Relaxed structures from a DFT study of interstitial C at the coincidence interface of NiAl(110) with two sheets of graphene

They can include metastable forms and reference structures, such as a clean host or a free molecule. Learned potentials proposed many of the starting structures, and made any amorphous part.

A slab (Al54C81Ni54), relaxed in r2SCAN+rVV10 with the first 58 atoms held:
189
Lattice="8.5725 0 0 0 12.1234 0 0 0 30.2" pbc="T T F"
C 2.044 1.199 9.864
C 3.47 1.199 9.864
C 6.331 1.199 9.865
C 7.757 1.199 9.866
C 1.327 2.412 9.865
C 4.187 2.412 9.863
C 5.614 2.412 9.862
C 8.474 2.412 9.865
C 2.045 3.624 9.863
C 3.47 3.624 9.86
C 6.331 3.624 9.861
C 7.756 3.624 9.864
C 1.327 4.836 9.861
C 4.188 4.836 9.86
C 5.614 4.836 9.861
C 8.475 4.836 9.862
C 2.044 6.049 9.86
C 3.47 6.049 9.861
C 6.331 6.049 9.863
C 7.757 6.049 9.862
C 1.327 7.261 9.861
C 4.188 7.262 9.86
C 5.614 7.262 9.861
C 8.475 7.261 9.862
C 2.045 8.473 9.863
C 3.47 8.473 9.86
C 6.331 8.473 9.861
C 7.756 8.473 9.864
C 1.327 9.686 9.865
C 4.187 9.686 9.863
C 5.614 9.685 9.862
C 8.474 9.686 9.865
C 2.044 10.899 9.864
C 3.47 10.899 9.864
C 6.331 10.898 9.865
C 7.757 10.898 9.866
C 1.327 12.11 9.864
C 4.188 12.11 9.863
C 5.613 12.11 9.865
C 8.475 12.11 9.866
Al 0.838 2.009 13.417
Al 3.696 2.007 13.418
Al 6.553 2.006 13.42
Al 0.839 6.049 13.422
Al 3.695 6.049 13.416
Al 6.554 6.049 13.416
Al 0.838 10.088 13.417
Al 3.696 10.09 13.418
Al 6.553 10.091 13.42
Ni 2.267 4.027 13.597
Ni 5.124 4.03 13.598
Ni 7.98 4.028 13.596
Ni 2.267 8.07 13.597
Ni 5.124 8.068 13.598
Ni 7.98 8.07 13.596
Ni 2.263 12.11 13.598
Ni 5.123 12.11 13.597
Ni 7.985 12.11 13.596
C 4.862 6.102 5.532
C 2.695 2.457 6.449
C 5.553 2.479 6.436
C 6.987 2.469 6.441
C 0.568 3.681 6.419
C 3.417 3.663 6.408
C 4.832 3.67 6.395
C 7.708 3.692 6.41
C 1.307 4.887 6.39
C 2.716 4.874 6.382
C 5.539 4.949 6.357
C 7.014 4.9 6.375
C 0.582 6.102 6.382
C 3.504 6.101 6.36
C 7.744 6.102 6.374
C 1.307 7.316 6.392
C 2.716 7.33 6.384
C 5.539 7.254 6.36
C 7.013 7.304 6.377
C 0.568 8.523 6.421
C 3.417 8.541 6.411
C 4.832 8.534 6.398
C 7.708 8.512 6.413
C 5.553 9.725 6.439
C 6.987 9.735 6.443
C 1.268 0.04 6.486
C 2.695 0.04 6.486
C 5.554 0.04 6.48
C 6.978 0.04 6.48
C 3.415 1.249 6.474
C 0.552 1.253 6.476
C 4.837 1.254 6.47
C 7.695 1.258 6.471
C 1.271 2.463 6.452
C 1.272 9.74 6.454
C 2.695 9.746 6.452
C 4.837 10.95 6.471
C 7.695 10.945 6.472
C 0.552 10.951 6.477
C 3.415 10.954 6.475
C 4.861 6.101 7.094
Ni 2.266 2.008 15.534
Ni 5.124 2.007 15.534
Ni 7.982 2.008 15.534
Al 0.837 4.028 15.511
Al 3.695 4.028 15.511
Al 6.553 4.028 15.511
Ni 2.267 6.049 15.534
Ni 5.124 6.049 15.533
Ni 7.981 6.049 15.534
Al 0.837 8.069 15.511
Al 3.695 8.069 15.512
Al 6.553 8.069 15.511
Ni 2.266 10.09 15.534
Ni 5.124 10.09 15.534
Ni 7.982 10.09 15.534
Al 0.837 12.11 15.512
Al 3.695 12.11 15.511
Al 6.553 12.11 15.51
Al 0.837 2.008 17.545
Al 3.695 2.008 17.545
Al 6.553 2.008 17.544
Ni 2.266 4.028 17.525
Ni 5.124 4.028 17.525
Ni 7.981 4.028 17.525
Al 0.837 6.049 17.544
Al 3.695 6.049 17.545
Al 6.552 6.049 17.545
Ni 2.266 8.069 17.525
Ni 5.124 8.069 17.525
Ni 7.981 8.069 17.525
Al 0.837 10.09 17.545
Al 3.695 10.09 17.545
Al 6.553 10.09 17.545
Ni 2.266 12.11 17.526
Ni 5.124 12.11 17.525
Ni 7.981 12.11 17.526
Ni 2.266 2.008 19.573
Ni 5.124 2.007 19.573
Ni 7.981 2.008 19.573
Al 0.837 4.028 19.555
Al 3.695 4.028 19.555
Al 6.553 4.028 19.555
Ni 2.266 6.049 19.573
Ni 5.124 6.049 19.573
Ni 7.981 6.049 19.573
Al 0.837 8.069 19.555
Al 3.695 8.069 19.555
Al 6.553 8.069 19.555
Ni 2.266 10.09 19.573
Ni 5.124 10.09 19.573
Ni 7.981 10.09 19.573
Al 0.837 12.11 19.555
Al 3.695 12.11 19.555
Al 6.552 12.11 19.555
Al 0.837 2.008 21.586
Al 3.695 2.008 21.586
Al 6.552 2.008 21.586
Ni 2.266 4.028 21.568
Ni 5.124 4.028 21.568
Ni 7.981 4.028 21.568
Al 0.837 6.049 21.586
Al 3.695 6.049 21.586
Al 6.552 6.049 21.586
Ni 2.266 8.069 21.568
Ni 5.124 8.069 21.568
Ni 7.981 8.069 21.568
Al 0.837 10.09 21.586
Al 3.695 10.09 21.586
Al 6.553 10.09 21.586
Ni 2.266 12.11 21.568
Ni 5.124 12.11 21.568
Ni 7.981 12.11 21.568
Ni 2.266 2.008 23.496
Ni 5.124 2.008 23.496
Ni 7.981 2.008 23.496
Ni 2.266 6.049 23.496
Ni 5.124 6.049 23.496
Ni 7.981 6.049 23.496
Ni 2.266 10.09 23.496
Ni 5.124 10.09 23.496
Ni 7.981 10.09 23.496
Al 0.837 4.028 23.69
Al 3.695 4.028 23.69
Al 6.552 4.028 23.69
Al 0.837 8.069 23.69
Al 3.695 8.069 23.69
Al 6.552 8.069 23.69
Al 0.837 12.11 23.69
Al 3.695 12.11 23.69
Al 6.552 12.11 23.69

A slab (Al54C81Ni54), relaxed in r2SCAN+rVV10 with the first 58 atoms held:
189
Lattice="8.5725 0 0 0 12.1234 0 0 0 30.2" pbc="T T F"
C 2.044 1.199 9.864
C 3.47 1.199 9.864
C 6.331 1.199 9.865
C 7.757 1.199 9.866
C 1.327 2.412 9.865
C 4.187 2.412 9.863
C 5.614 2.412 9.862
C 8.474 2.412 9.865
C 2.045 3.624 9.863
C 3.47 3.624 9.86
C 6.331 3.624 9.861
C 7.756 3.624 9.864
C 1.327 4.836 9.861
C 4.188 4.836 9.86
C 5.614 4.836 9.861
C 8.475 4.836 9.862
C 2.044 6.049 9.86
C 3.47 6.049 9.861
C 6.331 6.049 9.863
C 7.757 6.049 9.862
C 1.327 7.261 9.861
C 4.188 7.262 9.86
C 5.614 7.262 9.861
C 8.475 7.261 9.862
C 2.045 8.473 9.863
C 3.47 8.473 9.86
C 6.331 8.473 9.861
C 7.756 8.473 9.864
C 1.327 9.686 9.865
C 4.187 9.686 9.863
C 5.614 9.685 9.862
C 8.474 9.686 9.865
C 2.044 10.899 9.864
C 3.47 10.899 9.864
C 6.331 10.898 9.865
C 7.757 10.898 9.866
C 1.327 12.11 9.864
C 4.188 12.11 9.863
C 5.613 12.11 9.865
C 8.475 12.11 9.866
Al 0.838 2.009 13.417
Al 3.696 2.007 13.418
Al 6.553 2.006 13.42
Al 0.839 6.049 13.422
Al 3.695 6.049 13.416
Al 6.554 6.049 13.416
Al 0.838 10.088 13.417
Al 3.696 10.09 13.418
Al 6.553 10.091 13.42
Ni 2.267 4.027 13.597
Ni 5.124 4.03 13.598
Ni 7.98 4.028 13.596
Ni 2.267 8.07 13.597
Ni 5.124 8.068 13.598
Ni 7.98 8.07 13.596
Ni 2.263 12.11 13.598
Ni 5.123 12.11 13.597
Ni 7.985 12.11 13.596
C 2.703 2.348 5.533
C 0.556 1.121 6.383
C 4.854 1.147 6.377
C 7.72 1.134 6.392
C 3.379 1.196 6.359
C 1.345 2.348 6.36
C 5.584 2.348 6.375
C 6.995 2.348 6.383
C 3.38 3.501 6.359
C 0.556 3.576 6.383
C 4.854 3.55 6.377
C 7.72 3.563 6.392
C 1.258 4.787 6.409
C 2.672 4.78 6.397
C 5.548 4.758 6.411
C 6.981 4.769 6.419
C 0.536 5.993 6.449
C 3.394 5.972 6.435
C 4.828 5.981 6.44
C 0.536 10.827 6.448
C 3.394 10.848 6.435
C 4.827 10.839 6.44
C 1.258 12.033 6.409
C 2.672 12.04 6.396
C 5.549 12.062 6.411
C 6.981 12.051 6.42
C 7.685 5.987 6.451
C 1.256 7.201 6.471
C 2.677 7.196 6.467
C 5.535 7.192 6.468
C 6.965 7.197 6.473
C 0.535 8.41 6.483
C 3.395 8.41 6.476
C 4.818 8.41 6.477
C 7.681 8.41 6.483
C 1.256 9.619 6.471
C 2.677 9.624 6.467
C 5.535 9.628 6.468
C 6.965 9.623 6.473
C 7.685 10.833 6.451
C 2.701 2.348 7.095
Ni 2.266 2.008 15.533
Ni 5.124 2.007 15.534
Ni 7.982 2.008 15.534
Al 0.837 4.028 15.511
Al 3.695 4.028 15.511
Al 6.553 4.028 15.511
Ni 2.267 6.049 15.534
Ni 5.124 6.049 15.533
Ni 7.981 6.049 15.534
Al 0.837 8.069 15.511
Al 3.695 8.069 15.512
Al 6.553 8.069 15.511
Ni 2.266 10.09 15.534
Ni 5.124 10.09 15.534
Ni 7.982 10.09 15.534
Al 0.837 12.11 15.512
Al 3.695 12.11 15.511
Al 6.553 12.11 15.51
Al 0.837 2.008 17.545
Al 3.695 2.007 17.544
Al 6.553 2.007 17.544
Ni 2.266 4.028 17.525
Ni 5.124 4.028 17.525
Ni 7.981 4.028 17.525
Al 0.837 6.049 17.544
Al 3.695 6.049 17.545
Al 6.552 6.049 17.545
Ni 2.266 8.069 17.525
Ni 5.124 8.069 17.525
Ni 7.981 8.069 17.525
Al 0.837 10.09 17.545
Al 3.695 10.09 17.544
Al 6.553 10.09 17.544
Ni 2.266 12.11 17.526
Ni 5.124 12.11 17.525
Ni 7.981 12.11 17.526
Ni 2.266 2.007 19.573
Ni 5.124 2.007 19.573
Ni 7.981 2.007 19.573
Al 0.837 4.028 19.555
Al 3.695 4.028 19.555
Al 6.553 4.028 19.555
Ni 2.266 6.049 19.573
Ni 5.124 6.049 19.573
Ni 7.981 6.049 19.573
Al 0.837 8.069 19.555
Al 3.695 8.069 19.555
Al 6.553 8.069 19.555
Ni 2.266 10.09 19.573
Ni 5.124 10.09 19.573
Ni 7.981 10.09 19.573
Al 0.837 12.11 19.555
Al 3.695 12.11 19.555
Al 6.552 12.11 19.555
Al 0.837 2.007 21.585
Al 3.695 2.007 21.585
Al 6.553 2.007 21.585
Ni 2.266 4.028 21.568
Ni 5.124 4.028 21.568
Ni 7.981 4.028 21.568
Al 0.837 6.049 21.585
Al 3.695 6.049 21.585
Al 6.553 6.049 21.585
Ni 2.266 8.069 21.568
Ni 5.124 8.069 21.568
Ni 7.981 8.069 21.568
Al 0.837 10.09 21.586
Al 3.695 10.09 21.585
Al 6.553 10.09 21.585
Ni 2.266 12.11 21.568
Ni 5.124 12.11 21.568
Ni 7.981 12.11 21.568
Ni 2.266 2.007 23.496
Ni 5.124 2.007 23.496
Ni 7.981 2.007 23.496
Ni 2.266 6.049 23.496
Ni 5.124 6.049 23.496
Ni 7.981 6.049 23.496
Ni 2.266 10.09 23.496
Ni 5.124 10.09 23.496
Ni 7.981 10.09 23.496
Al 0.837 4.028 23.69
Al 3.695 4.028 23.69
Al 6.553 4.028 23.69
Al 0.837 8.069 23.69
Al 3.695 8.069 23.69
Al 6.553 8.069 23.69
Al 0.837 12.11 23.69
Al 3.695 12.11 23.69
Al 6.552 12.11 23.69

A slab (Al54C81Ni54), relaxed in r2SCAN+rVV10 with the first 58 atoms held:
189
Lattice="8.5725 0 0 0 12.1234 0 0 0 30.2" pbc="T T F"
C 2.044 1.199 9.864
C 3.47 1.199 9.864
C 6.331 1.199 9.865
C 7.757 1.199 9.866
C 1.327 2.412 9.865
C 4.187 2.412 9.863
C 5.614 2.412 9.862
C 8.474 2.412 9.865
C 2.045 3.624 9.863
C 3.47 3.624 9.86
C 6.331 3.624 9.861
C 7.756 3.624 9.864
C 1.327 4.836 9.861
C 4.188 4.836 9.86
C 5.614 4.836 9.861
C 8.475 4.836 9.862
C 2.044 6.049 9.86
C 3.47 6.049 9.861
C 6.331 6.049 9.863
C 7.757 6.049 9.862
C 1.327 7.261 9.861
C 4.188 7.262 9.86
C 5.614 7.262 9.861
C 8.475 7.261 9.862
C 2.045 8.473 9.863
C 3.47 8.473 9.86
C 6.331 8.473 9.861
C 7.756 8.473 9.864
C 1.327 9.686 9.865
C 4.187 9.686 9.863
C 5.614 9.685 9.862
C 8.474 9.686 9.865
C 2.044 10.899 9.864
C 3.47 10.899 9.864
C 6.331 10.898 9.865
C 7.757 10.898 9.866
C 1.327 12.11 9.864
C 4.188 12.11 9.863
C 5.613 12.11 9.865
C 8.475 12.11 9.866
Al 0.838 2.009 13.417
Al 3.696 2.007 13.418
Al 6.553 2.006 13.42
Al 0.839 6.049 13.422
Al 3.695 6.049 13.416
Al 6.554 6.049 13.416
Al 0.838 10.088 13.417
Al 3.696 10.09 13.418
Al 6.553 10.091 13.42
Ni 2.267 4.027 13.597
Ni 5.124 4.03 13.598
Ni 7.98 4.028 13.596
Ni 2.267 8.07 13.597
Ni 5.124 8.068 13.598
Ni 7.98 8.07 13.596
Ni 2.263 12.11 13.598
Ni 5.123 12.11 13.597
Ni 7.985 12.11 13.596
C 0.979 10.218 4.761
C 1.38 9.562 6.055
C 0.582 10.877 6.058
C 0.611 8.369 6.35
C 2.809 9.608 6.345
C 7.726 10.831 6.346
C 7.778 8.392 6.381
C 5.627 9.614 6.44
C 7.046 9.621 6.369
C 3.488 10.817 6.369
C 4.908 10.824 6.441
C 2.756 12.046 6.383
C 1.351 12.069 6.352
C 0.623 1.133 6.488
C 3.476 1.129 6.498
C 4.9 1.13 6.521
C 7.764 1.131 6.49
C 7.05 2.335 6.549
C 3.484 5.98 6.546
C 7.772 5.973 6.549
C 1.339 7.182 6.484
C 2.77 7.184 6.486
C 5.634 7.185 6.518
C 7.058 7.186 6.495
C 3.499 8.399 6.456
C 4.918 8.399 6.485
C 5.616 12.04 6.487
C 7.035 12.04 6.459
C 1.34 2.344 6.562
C 2.762 2.342 6.552
C 5.621 2.337 6.553
C 0.62 3.552 6.587
C 3.482 3.554 6.574
C 4.907 3.552 6.569
C 7.769 3.551 6.578
C 1.341 4.763 6.586
C 2.765 4.764 6.576
C 5.627 4.763 6.568
C 7.052 4.761 6.573
C 0.621 5.971 6.559
C 4.913 5.977 6.551
Ni 2.266 2.008 15.534
Ni 5.124 2.007 15.534
Ni 7.982 2.008 15.534
Al 0.837 4.028 15.511
Al 3.695 4.028 15.511
Al 6.553 4.028 15.511
Ni 2.267 6.049 15.534
Ni 5.124 6.049 15.533
Ni 7.981 6.049 15.534
Al 0.837 8.069 15.511
Al 3.695 8.069 15.512
Al 6.553 8.069 15.511
Ni 2.266 10.09 15.534
Ni 5.124 10.09 15.534
Ni 7.982 10.09 15.534
Al 0.837 12.11 15.512
Al 3.695 12.11 15.511
Al 6.553 12.11 15.51
Al 0.837 2.008 17.545
Al 3.695 2.008 17.544
Al 6.553 2.007 17.544
Ni 2.266 4.028 17.525
Ni 5.124 4.028 17.525
Ni 7.981 4.028 17.525
Al 0.837 6.049 17.544
Al 3.695 6.049 17.545
Al 6.552 6.049 17.545
Ni 2.266 8.069 17.525
Ni 5.124 8.069 17.525
Ni 7.981 8.069 17.525
Al 0.837 10.09 17.545
Al 3.695 10.09 17.545
Al 6.553 10.09 17.544
Ni 2.266 12.11 17.526
Ni 5.124 12.11 17.525
Ni 7.981 12.11 17.526
Ni 2.266 2.007 19.573
Ni 5.124 2.007 19.573
Ni 7.981 2.007 19.573
Al 0.837 4.028 19.555
Al 3.695 4.028 19.555
Al 6.553 4.028 19.555
Ni 2.266 6.049 19.573
Ni 5.124 6.049 19.573
Ni 7.981 6.049 19.573
Al 0.837 8.069 19.555
Al 3.695 8.069 19.555
Al 6.553 8.069 19.555
Ni 2.266 10.09 19.573
Ni 5.124 10.09 19.573
Ni 7.981 10.09 19.573
Al 0.837 12.11 19.555
Al 3.695 12.11 19.555
Al 6.552 12.11 19.555
Al 0.837 2.007 21.586
Al 3.695 2.007 21.586
Al 6.553 2.007 21.586
Ni 2.266 4.028 21.568
Ni 5.124 4.028 21.568
Ni 7.981 4.028 21.568
Al 0.837 6.049 21.586
Al 3.695 6.049 21.586
Al 6.553 6.049 21.586
Ni 2.266 8.069 21.568
Ni 5.124 8.069 21.568
Ni 7.981 8.069 21.568
Al 0.837 10.09 21.586
Al 3.695 10.09 21.586
Al 6.553 10.09 21.586
Ni 2.266 12.11 21.568
Ni 5.124 12.11 21.568
Ni 7.981 12.11 21.568
Ni 2.266 2.007 23.496
Ni 5.124 2.007 23.496
Ni 7.981 2.007 23.496
Ni 2.266 6.049 23.496
Ni 5.124 6.049 23.496
Ni 7.981 6.049 23.496
Ni 2.266 10.09 23.496
Ni 5.124 10.09 23.496
Ni 7.981 10.09 23.496
Al 0.837 4.028 23.69
Al 3.695 4.028 23.69
Al 6.553 4.028 23.69
Al 0.837 8.069 23.69
Al 3.695 8.069 23.69
Al 6.553 8.069 23.69
Al 0.837 12.11 23.69
Al 3.695 12.11 23.69
Al 6.553 12.11 23.69

A slab (Al54C80Ni54), relaxed in r2SCAN+rVV10 with the first 58 atoms held:
188
Lattice="8.5725 0 0 0 12.1234 0 0 0 30.2" pbc="T T F"
C 2.044 1.199 9.864
C 3.47 1.199 9.864
C 6.331 1.199 9.865
C 7.757 1.199 9.866
C 1.327 2.412 9.865
C 4.187 2.412 9.863
C 5.614 2.412 9.862
C 8.474 2.412 9.865
C 2.045 3.624 9.863
C 3.47 3.624 9.86
C 6.331 3.624 9.861
C 7.756 3.624 9.864
C 1.327 4.836 9.861
C 4.188 4.836 9.86
C 5.614 4.836 9.861
C 8.475 4.836 9.862
C 2.044 6.049 9.86
C 3.47 6.049 9.861
C 6.331 6.049 9.863
C 7.757 6.049 9.862
C 1.327 7.261 9.861
C 4.188 7.262 9.86
C 5.614 7.262 9.861
C 8.475 7.261 9.862
C 2.045 8.473 9.863
C 3.47 8.473 9.86
C 6.331 8.473 9.861
C 7.756 8.473 9.864
C 1.327 9.686 9.865
C 4.187 9.686 9.863
C 5.614 9.685 9.862
C 8.474 9.686 9.865
C 2.044 10.899 9.864
C 3.47 10.899 9.864
C 6.331 10.898 9.865
C 7.757 10.898 9.866
C 1.327 12.11 9.864
C 4.188 12.11 9.863
C 5.613 12.11 9.865
C 8.475 12.11 9.866
Al 0.838 2.009 13.417
Al 3.696 2.007 13.418
Al 6.553 2.006 13.42
Al 0.839 6.049 13.422
Al 3.695 6.049 13.416
Al 6.554 6.049 13.416
Al 0.838 10.088 13.417
Al 3.696 10.09 13.418
Al 6.553 10.091 13.42
Ni 2.267 4.027 13.597
Ni 5.124 4.03 13.598
Ni 7.98 4.028 13.596
Ni 2.267 8.07 13.597
Ni 5.124 8.068 13.598
Ni 7.98 8.07 13.596
Ni 2.263 12.11 13.598
Ni 5.123 12.11 13.597
Ni 7.985 12.11 13.596
C 0.533 1.182 6.484
C 3.394 1.182 6.484
C 4.819 1.182 6.484
C 7.681 1.182 6.484
C 1.251 2.394 6.483
C 2.676 2.394 6.483
C 5.538 2.394 6.483
C 6.962 2.394 6.483
C 0.533 3.606 6.482
C 3.394 3.607 6.482
C 4.819 3.606 6.481
C 7.681 3.607 6.482
C 1.251 4.819 6.481
C 2.676 4.819 6.481
C 5.538 4.819 6.481
C 6.962 4.819 6.481
C 0.533 6.031 6.481
C 3.394 6.031 6.481
C 4.819 6.031 6.481
C 7.681 6.031 6.482
C 1.251 7.244 6.483
C 2.676 7.244 6.482
C 5.538 7.244 6.482
C 6.962 7.244 6.483
C 0.533 8.456 6.484
C 3.394 8.456 6.484
C 4.819 8.456 6.484
C 7.681 8.456 6.484
C 1.251 9.668 6.485
C 2.676 9.668 6.485
C 5.538 9.668 6.485
C 6.962 9.668 6.485
C 0.533 10.88 6.486
C 3.394 10.881 6.486
C 4.819 10.88 6.486
C 7.681 10.881 6.486
C 1.251 12.093 6.485
C 2.676 12.093 6.485
C 5.538 12.093 6.485
C 6.962 12.093 6.485
Ni 2.266 2.008 15.533
Ni 5.124 2.007 15.533
Ni 7.982 2.008 15.533
Al 0.837 4.028 15.511
Al 3.695 4.028 15.511
Al 6.553 4.028 15.511
Ni 2.267 6.049 15.533
Ni 5.124 6.049 15.533
Ni 7.981 6.049 15.533
Al 0.837 8.069 15.511
Al 3.695 8.069 15.511
Al 6.553 8.069 15.511
Ni 2.266 10.09 15.533
Ni 5.124 10.09 15.533
Ni 7.982 10.09 15.533
Al 0.837 12.11 15.512
Al 3.695 12.11 15.511
Al 6.553 12.11 15.51
Al 0.838 2.008 17.544
Al 3.695 2.008 17.544
Al 6.553 2.008 17.544
Ni 2.266 4.028 17.525
Ni 5.124 4.028 17.525
Ni 7.981 4.028 17.525
Al 0.837 6.049 17.544
Al 3.695 6.049 17.544
Al 6.552 6.049 17.544
Ni 2.266 8.069 17.525
Ni 5.124 8.069 17.525
Ni 7.981 8.069 17.525
Al 0.838 10.09 17.544
Al 3.695 10.09 17.544
Al 6.553 10.09 17.544
Ni 2.266 12.111 17.525
Ni 5.124 12.111 17.525
Ni 7.981 12.111 17.525
Ni 2.266 2.008 19.572
Ni 5.124 2.008 19.572
Ni 7.981 2.008 19.572
Al 0.837 4.028 19.555
Al 3.695 4.028 19.555
Al 6.553 4.028 19.555
Ni 2.266 6.049 19.572
Ni 5.124 6.049 19.572
Ni 7.981 6.049 19.572
Al 0.838 8.069 19.555
Al 3.695 8.069 19.555
Al 6.553 8.069 19.555
Ni 2.266 10.09 19.572
Ni 5.124 10.09 19.572
Ni 7.981 10.09 19.572
Al 0.837 12.111 19.555
Al 3.695 12.111 19.555
Al 6.552 12.111 19.555
Al 0.837 2.008 21.585
Al 3.695 2.008 21.585
Al 6.553 2.008 21.585
Ni 2.266 4.028 21.568
Ni 5.124 4.028 21.568
Ni 7.981 4.028 21.568
Al 0.838 6.049 21.585
Al 3.695 6.049 21.585
Al 6.553 6.049 21.585
Ni 2.266 8.069 21.568
Ni 5.124 8.069 21.568
Ni 7.981 8.069 21.568
Al 0.838 10.09 21.585
Al 3.695 10.09 21.585
Al 6.553 10.09 21.585
Ni 2.266 12.111 21.568
Ni 5.124 12.111 21.568
Ni 7.981 12.111 21.568
Ni 2.266 2.008 23.496
Ni 5.124 2.008 23.496
Ni 7.981 2.008 23.496
Ni 2.266 6.049 23.496
Ni 5.124 6.049 23.496
Ni 7.981 6.049 23.496
Ni 2.266 10.09 23.496
Ni 5.124 10.09 23.496
Ni 7.981 10.09 23.496
Al 0.837 4.028 23.689
Al 3.695 4.028 23.689
Al 6.553 4.028 23.689
Al 0.838 8.069 23.689
Al 3.695 8.069 23.689
Al 6.553 8.069 23.689
Al 0.838 12.111 23.689
Al 3.695 12.111 23.689
Al 6.553 12.111 23.689

A slab (Al54C81Ni54), relaxed in r2SCAN+rVV10 with the first 58 atoms held:
189
Lattice="8.5725 0 0 0 12.1234 0 0 0 30.2" pbc="T T F"
C 2.044 1.199 9.864
C 3.47 1.199 9.864
C 6.331 1.199 9.865
C 7.757 1.199 9.866
C 1.327 2.412 9.865
C 4.187 2.412 9.863
C 5.614 2.412 9.862
C 8.474 2.412 9.865
C 2.045 3.624 9.863
C 3.47 3.624 9.86
C 6.331 3.624 9.861
C 7.756 3.624 9.864
C 1.327 4.836 9.861
C 4.188 4.836 9.86
C 5.614 4.836 9.861
C 8.475 4.836 9.862
C 2.044 6.049 9.86
C 3.47 6.049 9.861
C 6.331 6.049 9.863
C 7.757 6.049 9.862
C 1.327 7.261 9.861
C 4.188 7.262 9.86
C 5.614 7.262 9.861
C 8.475 7.261 9.862
C 2.045 8.473 9.863
C 3.47 8.473 9.86
C 6.331 8.473 9.861
C 7.756 8.473 9.864
C 1.327 9.686 9.865
C 4.187 9.686 9.863
C 5.614 9.685 9.862
C 8.474 9.686 9.865
C 2.044 10.899 9.864
C 3.47 10.899 9.864
C 6.331 10.898 9.865
C 7.757 10.898 9.866
C 1.327 12.11 9.864
C 4.188 12.11 9.863
C 5.613 12.11 9.865
C 8.475 12.11 9.866
Al 0.838 2.009 13.417
Al 3.696 2.007 13.418
Al 6.553 2.006 13.42
Al 0.839 6.049 13.422
Al 3.695 6.049 13.416
Al 6.554 6.049 13.416
Al 0.838 10.088 13.417
Al 3.696 10.09 13.418
Al 6.553 10.091 13.42
Ni 2.267 4.027 13.597
Ni 5.124 4.03 13.598
Ni 7.98 4.028 13.596
Ni 2.267 8.07 13.597
Ni 5.124 8.068 13.598
Ni 7.98 8.07 13.596
Ni 2.263 12.11 13.598
Ni 5.123 12.11 13.597
Ni 7.985 12.11 13.596
C 8.499 9.698 5.536
C 7.053 0.013 6.423
C 8.467 0.007 6.412
C 0.617 1.198 6.45
C 0.616 6.074 6.446
C 2.771 7.288 6.421
C 4.204 7.277 6.429
C 7.052 7.259 6.418
C 8.467 7.265 6.407
C 0.602 8.546 6.373
C 2.077 8.496 6.389
C 4.943 8.483 6.402
C 6.351 8.469 6.394
C 2.807 9.698 6.388
C 4.218 9.698 6.395
C 7.14 9.697 6.375
C 0.602 10.85 6.376
C 2.077 10.9 6.392
C 4.943 10.912 6.404
C 6.351 10.926 6.397
C 2.771 12.108 6.425
C 4.204 12.119 6.433
C 2.05 1.208 6.455
C 4.907 1.213 6.464
C 6.331 1.219 6.462
C 2.758 2.418 6.482
C 4.187 2.424 6.486
C 7.051 2.427 6.484
C 8.472 2.422 6.481
C 0.618 3.636 6.488
C 2.041 3.636 6.489
C 4.903 3.636 6.494
C 6.33 3.636 6.494
C 4.187 4.849 6.484
C 7.051 4.845 6.482
C 8.472 4.85 6.478
C 2.758 4.854 6.479
C 2.05 6.065 6.451
C 4.907 6.059 6.46
C 6.331 6.053 6.458
C 8.495 9.697 7.1
Ni 2.266 2.008 15.533
Ni 5.124 2.007 15.534
Ni 7.982 2.008 15.534
Al 0.837 4.028 15.511
Al 3.695 4.028 15.511
Al 6.553 4.028 15.511
Ni 2.267 6.049 15.534
Ni 5.124 6.049 15.533
Ni 7.981 6.049 15.534
Al 0.837 8.069 15.511
Al 3.695 8.069 15.512
Al 6.553 8.069 15.512
Ni 2.266 10.09 15.534
Ni 5.124 10.09 15.534
Ni 7.982 10.09 15.533
Al 0.837 12.11 15.512
Al 3.695 12.11 15.511
Al 6.553 12.11 15.51
Al 0.837 2.008 17.545
Al 3.695 2.007 17.544
Al 6.553 2.007 17.544
Ni 2.266 4.028 17.525
Ni 5.124 4.028 17.525
Ni 7.981 4.028 17.525
Al 0.837 6.049 17.544
Al 3.695 6.049 17.545
Al 6.552 6.049 17.545
Ni 2.266 8.069 17.525
Ni 5.124 8.069 17.525
Ni 7.981 8.069 17.525
Al 0.837 10.09 17.545
Al 3.695 10.09 17.545
Al 6.553 10.09 17.544
Ni 2.266 12.11 17.526
Ni 5.124 12.11 17.525
Ni 7.981 12.11 17.526
Ni 2.266 2.007 19.573
Ni 5.124 2.007 19.573
Ni 7.981 2.008 19.573
Al 0.837 4.028 19.555
Al 3.695 4.028 19.555
Al 6.553 4.028 19.555
Ni 2.266 6.049 19.573
Ni 5.124 6.049 19.573
Ni 7.981 6.049 19.573
Al 0.837 8.069 19.555
Al 3.695 8.069 19.555
Al 6.553 8.069 19.555
Ni 2.266 10.09 19.573
Ni 5.124 10.09 19.573
Ni 7.981 10.09 19.573
Al 0.837 12.11 19.555
Al 3.695 12.11 19.555
Al 6.552 12.11 19.555
Al 0.837 2.007 21.586
Al 3.695 2.007 21.586
Al 6.553 2.007 21.586
Ni 2.266 4.028 21.568
Ni 5.124 4.028 21.568
Ni 7.981 4.028 21.568
Al 0.837 6.049 21.586
Al 3.695 6.049 21.586
Al 6.553 6.049 21.586
Ni 2.266 8.069 21.568
Ni 5.124 8.069 21.568
Ni 7.981 8.069 21.568
Al 0.837 10.09 21.586
Al 3.695 10.09 21.586
Al 6.553 10.09 21.586
Ni 2.266 12.11 21.568
Ni 5.124 12.11 21.568
Ni 7.981 12.11 21.568
Ni 2.266 2.007 23.496
Ni 5.124 2.007 23.496
Ni 7.981 2.007 23.496
Ni 2.266 6.049 23.496
Ni 5.124 6.049 23.496
Ni 7.981 6.049 23.496
Ni 2.266 10.09 23.496
Ni 5.124 10.09 23.496
Ni 7.981 10.09 23.496
Al 0.837 4.028 23.69
Al 3.695 4.028 23.69
Al 6.553 4.028 23.69
Al 0.837 8.069 23.69
Al 3.695 8.069 23.69
Al 6.553 8.069 23.69
Al 0.837 12.11 23.69
Al 3.695 12.11 23.69
Al 6.553 12.11 23.69
